Relaxed surfaces of Mn4GaGe (P-6m2)

Miller indices refer to the conventional cell with roughly a = 4.3 Å, c = 5.3 Å. A slab's termination, or an adsorbate's site, needn't be the most stable one. Unless it was free, the lattice is the bulk crystal's, which may come from another functional.

A (0001) slab (4 Ga, 4 Ge and 16 Mn atoms), relaxed in r2SCAN with the first 12 atoms held:
24
Lattice="4.2876 0 0 0 7.5758 0 0 0 23.6019" pbc="T T F"
Ga 2.144 1.219 9.808
Mn 0 2.502 9.808
Ga 0 5.007 9.808
Mn 2.144 6.29 9.808
Mn 2.144 3.779 11.125
Mn 0 7.567 11.125
Mn 2.144 1.291 12.477
Ge 0 2.582 12.477
Mn 0 5.079 12.477
Ge 2.144 6.37 12.477
Mn 2.144 3.779 13.828
Mn 0 7.567 13.828
Mn 2.144 1.292 7.141
Mn 0 5.08 7.141
Ge 0 2.577 7.202
Ge 2.144 6.364 7.202
Mn 0 0.03 8.391
Mn 2.144 3.818 8.391
Mn 0 2.513 15.091
Mn 2.144 6.301 15.091
Ga 2.144 1.225 15.457
Ga 0 5.013 15.457
Mn 0 0.018 16.424
Mn 2.144 3.806 16.424

A (11-20) slab (6 Ga, 6 Ge and 24 Mn atoms), relaxed in r2SCAN:
36
Lattice="5.3366 0 0 0 7.5758 0 0 0 24.9989" pbc="T T F"
Mn 2.668 2.593 6.947
Mn 0 4.967 6.916
Ga 0 2.312 6.992
Ge 2.668 5.181 7.07
Mn 1.338 0.001 7.204
Mn 3.998 0.001 7.204
Ge 2.668 1.285 9.246
Mn 1.308 3.794 9.206
Mn 4.028 3.794 9.206
Ga 0 6.298 9.222
Mn 0 1.262 9.335
Mn 2.668 6.323 9.35
Mn 1.314 0.026 11.443
Mn 4.023 0.026 11.443
Mn 2.668 2.507 11.421
Ga 0 2.58 11.447
Ge 2.668 4.984 11.441
Mn 0 5.084 11.385
Ge 2.668 1.197 13.558
Mn 0 1.297 13.614
Mn 1.314 3.814 13.556
Mn 4.023 3.814 13.556
Mn 2.668 6.295 13.578
Ga 0 6.368 13.551
Mn 2.668 2.537 15.649
Mn 0 5.051 15.664
Mn 1.308 0.007 15.793
Mn 4.028 0.007 15.793
Ga 0 2.511 15.777
Ge 2.668 5.074 15.754
Mn 1.338 3.792 17.796
Mn 3.998 3.792 17.796
Ge 2.668 1.396 17.93
Ga 0 6.103 18.007
Mn 0 1.181 18.083
Mn 2.668 6.384 18.052

A (10-12) slab (6 Ga, 6 Ge and 24 Mn atoms, net moment 1.7 μB), relaxed in r2SCAN with the first 12 atoms held:
36
Lattice="4.2876 0 0 0 9.2667 0 0 0 25.9718" pbc="T T F"
Mn 2.144 2.022 11.549
Ge 0 6.721 11.503
Mn 0 3.825 11.89
Mn 2.144 8.478 11.918
Mn 2.144 5.665 12.246
Ga 0 0.973 12.288
Ge 2.144 3.624 13.684
Mn 0 8.192 13.73
Mn 2.144 0.728 14.071
Mn 0 5.381 14.099
Mn 0 2.569 14.428
Ga 2.144 7.143 14.469
Ge 0 3.658 7.21
Mn 2.144 8.281 7.277
Mn 0 0.802 7.538
Mn 2.144 5.307 7.53
Mn 2.144 2.544 7.769
Ga 0 7.059 7.766
Ge 2.144 0.613 9.341
Mn 0 5.125 9.388
Mn 2.144 6.883 9.695
Mn 0 2.32 9.75
Mn 0 8.712 9.985
Ga 2.144 4.055 10.103
Ge 0 0.537 15.863
Mn 2.144 5.113 15.95
Mn 2.144 2.272 16.271
Mn 0 6.917 16.287
Ga 0 4.003 16.617
Mn 2.144 8.711 16.611
Mn 0 1.992 18.126
Ge 2.144 6.729 18.195
Mn 2.144 3.861 18.426
Mn 0 8.543 18.514
Ga 2.144 0.963 18.841
Mn 0 5.46 18.761

A (10-10) slab (8 Ga, 8 Ge and 32 Mn atoms, net moment 3.3 μB), relaxed in r2SCAN with the first 20 atoms held:
48
Lattice="5.3366 0 0 0 8.5752 0 0 0 29.5116" pbc="T T F"
Mn 2.668 0 12.219
Mn 2.668 4.288 12.219
Ga 0 0 12.291
Ga 0 4.288 12.291
Mn 1.317 2.144 13.518
Mn 4.02 2.144 13.518
Mn 1.317 6.431 13.518
Mn 4.02 6.431 13.518
Ge 2.668 0 14.716
Ge 2.668 4.288 14.716
Mn 0 0 14.796
Mn 0 4.288 14.796
Mn 2.668 2.144 16.007
Mn 2.668 6.431 16.007
Ga 0 2.144 16.079
Ga 0 6.431 16.079
Mn 1.317 0 17.306
Mn 4.02 0 17.306
Mn 1.317 4.288 17.306
Mn 4.02 4.288 17.306
Mn 0 0 7.32
Ge 2.668 0 7.359
Mn 2.668 2.375 8.261
Mn 2.668 6.2 8.261
Ga 0 2.379 8.471
Ga 0 6.196 8.471
Mn 1.327 0 9.698
Mn 4.009 0 9.698
Mn 1.33 4.288 9.776
Mn 4.007 4.288 9.776
Ge 2.668 2.148 10.886
Ge 2.668 6.427 10.886
Mn 0 2.137 11.012
Mn 0 6.438 11.012
Ge 2.668 2.079 18.487
Ge 2.668 6.496 18.487
Mn 0 1.985 18.641
Mn 0 6.591 18.641
Ga 0 4.288 19.719
Mn 2.668 4.288 19.697
Mn 2.668 0 20.029
Ga 0 0 20.378
Mn 1.331 2.259 21
Mn 4.005 2.259 21
Mn 1.331 6.316 21
Mn 4.005 6.316 21
Ge 2.668 4.288 22.25
Mn 0 4.288 22.422

A (10-13) slab (14 Ga, 14 Ge and 56 Mn atoms), relaxed in r2SCAN with the first 30 atoms held:
84
Lattice="8.705 0 0 2.3695 12.4013 0 0 0 25.3787" pbc="T T F"
Ge 4.475 7.809 10.881
Ge 8.828 7.809 10.881
Mn 4.489 5.011 11.044
Mn 8.841 5.011 11.044
Ga 4.476 2.214 11.17
Ga 8.829 2.214 11.17
Mn 2.304 3.328 11.701
Mn 6.657 3.328 11.701
Mn 2.248 0.509 11.816
Mn 6.601 0.509 11.816
Mn 4.543 10.067 11.957
Mn 8.895 10.067 11.957
Ge 2.363 11.177 12.486
Ge 6.716 11.177 12.486
Mn 2.377 8.379 12.65
Mn 6.73 8.379 12.65
Ga 2.365 5.582 12.775
Ga 6.717 5.582 12.775
Mn 4.545 6.696 13.306
Mn 8.897 6.696 13.306
Mn 4.489 3.877 13.422
Mn 8.841 3.877 13.422
Mn 4.414 1.034 13.563
Mn 8.766 1.034 13.563
Ge 2.234 2.144 14.092
Ge 6.587 2.144 14.092
Mn 4.618 11.747 14.255
Mn 8.97 11.747 14.255
Ga 4.605 8.95 14.381
Ga 8.958 8.95 14.381
Mn 4.52 12.223 7.182
Mn 8.872 12.223 7.182
Ge 4.311 0.984 7.713
Ge 8.663 0.984 7.713
Mn 2.297 10.658 7.867
Mn 6.649 10.658 7.867
Ga 2.348 7.874 7.951
Ga 6.701 7.874 7.951
Mn 4.471 6.216 8.547
Mn 8.824 6.216 8.547
Mn 4.522 8.981 8.462
Mn 8.874 8.981 8.462
Mn 4.393 3.291 8.753
Mn 8.746 3.291 8.753
Ge 2.218 4.462 9.212
Ge 6.57 4.462 9.212
Mn 2.19 1.658 9.346
Mn 6.542 1.658 9.346
Ga 4.575 11.203 9.601
Ga 8.927 11.203 9.601
Mn 2.406 12.354 10.131
Mn 6.758 12.354 10.131
Mn 2.379 9.534 10.243
Mn 6.732 9.534 10.243
Mn 2.3 6.69 10.364
Mn 6.652 6.69 10.364
Mn 2.438 10.083 14.882
Mn 6.791 10.083 14.882
Mn 2.383 7.265 15.011
Mn 6.735 7.265 15.011
Mn 2.26 4.393 15.221
Mn 6.613 4.393 15.221
Ge 4.428 5.541 15.633
Ge 8.78 5.541 15.633
Mn 4.457 2.759 15.832
Mn 8.809 2.759 15.832
Ga 2.496 12.268 16.178
Ga 6.848 12.268 16.178
Mn 2.297 1.115 16.488
Mn 6.65 1.115 16.488
Mn 4.606 10.527 16.711
Mn 8.959 10.527 16.711
Mn 4.544 7.736 16.818
Mn 8.896 7.736 16.818
Ge 2.388 8.916 17.255
Ge 6.74 8.916 17.255
Mn 2.354 6.169 17.481
Mn 6.707 6.169 17.481
Ga 2.376 3.327 17.735
Ga 6.728 3.327 17.735
Mn 4.592 4.669 18.078
Mn 8.945 4.669 18.078
Mn 4.461 1.644 18.179
Mn 8.814 1.644 18.179

A (21-30) slab (8 Ga, 8 Ge and 32 Mn atoms, net moment 0.1 μB), relaxed in r2SCAN with the first 20 atoms held:
48
Lattice="5.3366 0 0 0 11.4423 0 0 0 25.1729" pbc="T T F"
Mn 2.668 6.669 10.424
Ga 0 6.717 10.478
Ge 2.668 4.208 10.876
Mn 0 4.261 10.936
Mn 1.317 1.809 11.398
Mn 4.02 1.809 11.398
Mn 2.668 10.784 11.843
Ga 0 10.831 11.897
Ge 2.668 8.322 12.295
Mn 0 8.375 12.355
Mn 1.317 5.923 12.818
Mn 4.02 5.923 12.818
Ga 0 3.503 13.317
Mn 2.668 3.456 13.263
Ge 2.668 0.995 13.715
Mn 0 1.048 13.775
Mn 1.317 10.038 14.237
Mn 4.02 10.038 14.237
Ga 0 7.618 14.736
Mn 2.668 7.57 14.682
Mn 1.35 0.878 7.268
Mn 3.986 0.878 7.268
Mn 2.668 9.856 7.388
Ga 0 10.076 7.478
Mn 0 7.546 7.926
Ge 2.668 7.346 7.995
Mn 1.314 5.109 8.588
Mn 4.022 5.109 8.588
Ga 0 2.744 8.747
Mn 2.668 2.658 8.888
Ge 2.668 0.095 9.48
Mn 0 0.253 9.569
Mn 1.324 9.139 9.906
Mn 4.013 9.139 9.906
Mn 0 5.128 15.247
Ge 2.668 5.086 15.157
Mn 1.327 2.699 15.618
Mn 4.01 2.699 15.618
Mn 2.668 0.12 16.221
Ga 0 0.371 16.183
Ge 2.668 9.09 16.663
Mn 0 9.357 16.721
Mn 1.328 6.825 16.958
Mn 4.008 6.825 16.958
Mn 2.668 4.441 17.697
Ge 2.668 1.961 17.86
Ga 0 4.77 17.861
Mn 0 2.292 18.044

A (11-24) slab (10 Ga, 10 Ge and 40 Mn atoms), relaxed in r2SCAN:
60
Lattice="7.5758 0 0 0 10.1001 0 0 0 24.5035" pbc="T T F"
Ga 2.742 7.306 7.146
Mn 2.394 2.035 7.234
Ge 4.891 2.284 7.242
Mn 3.591 4.744 7.201
Mn 3.974 9.852 7.201
Mn 5.255 6.976 7.325
Mn 6.184 4.271 8.101
Mn 0.236 6.672 8.058
Mn 1.382 9.24 8.07
Mn 7.313 1.674 8.208
Ge 1.137 4.067 8.168
Ga 6.386 9.073 8.237
Ga 2.613 0.783 9.514
Mn 5.11 0.767 9.548
Mn 3.816 3.314 9.529
Mn 2.471 5.842 9.469
Mn 3.832 8.391 9.459
Ge 4.924 5.804 9.636
Mn 0.039 0.162 10.437
Mn 1.282 2.695 10.435
Mn 7.53 5.193 10.449
Ge 1.204 7.78 10.402
Ga 6.343 2.697 10.54
Mn 6.289 7.69 10.532
Ga 2.572 4.441 11.716
Mn 2.487 9.481 11.722
Mn 3.759 1.908 11.753
Mn 3.824 6.951 11.785
Ge 4.987 9.456 11.777
Mn 5.067 4.385 11.863
Mn 1.279 6.357 12.64
Ge 1.199 1.285 12.726
Mn 0.036 3.79 12.718
Mn 7.547 8.833 12.75
Mn 6.275 1.261 12.781
Ga 6.36 6.301 12.787
Mn 2.501 3.052 13.971
Ga 2.555 8.044 13.963
Mn 3.827 0.48 14.067
Ge 4.992 2.962 14.101
Mn 3.742 5.549 14.054
Mn 5.07 8.046 14.068
Ge 1.135 4.937 14.868
Mn 0.044 2.351 15.045
Mn 6.258 4.899 15.035
Mn 0.028 7.427 14.974
Mn 1.323 9.975 14.956
Ga 6.401 9.958 14.99
Ga 2.598 1.669 16.267
Ge 4.925 6.675 16.336
Mn 3.526 9.068 16.296
Mn 5.17 1.502 16.434
Mn 4.024 4.07 16.445
Mn 2.396 6.47 16.402
Mn 1.467 3.766 17.178
Mn 0.186 0.889 17.302
Mn 7.379 5.998 17.303
Ge 1.104 8.458 17.261
Mn 6.182 8.707 17.27
Ga 6.53 3.435 17.357
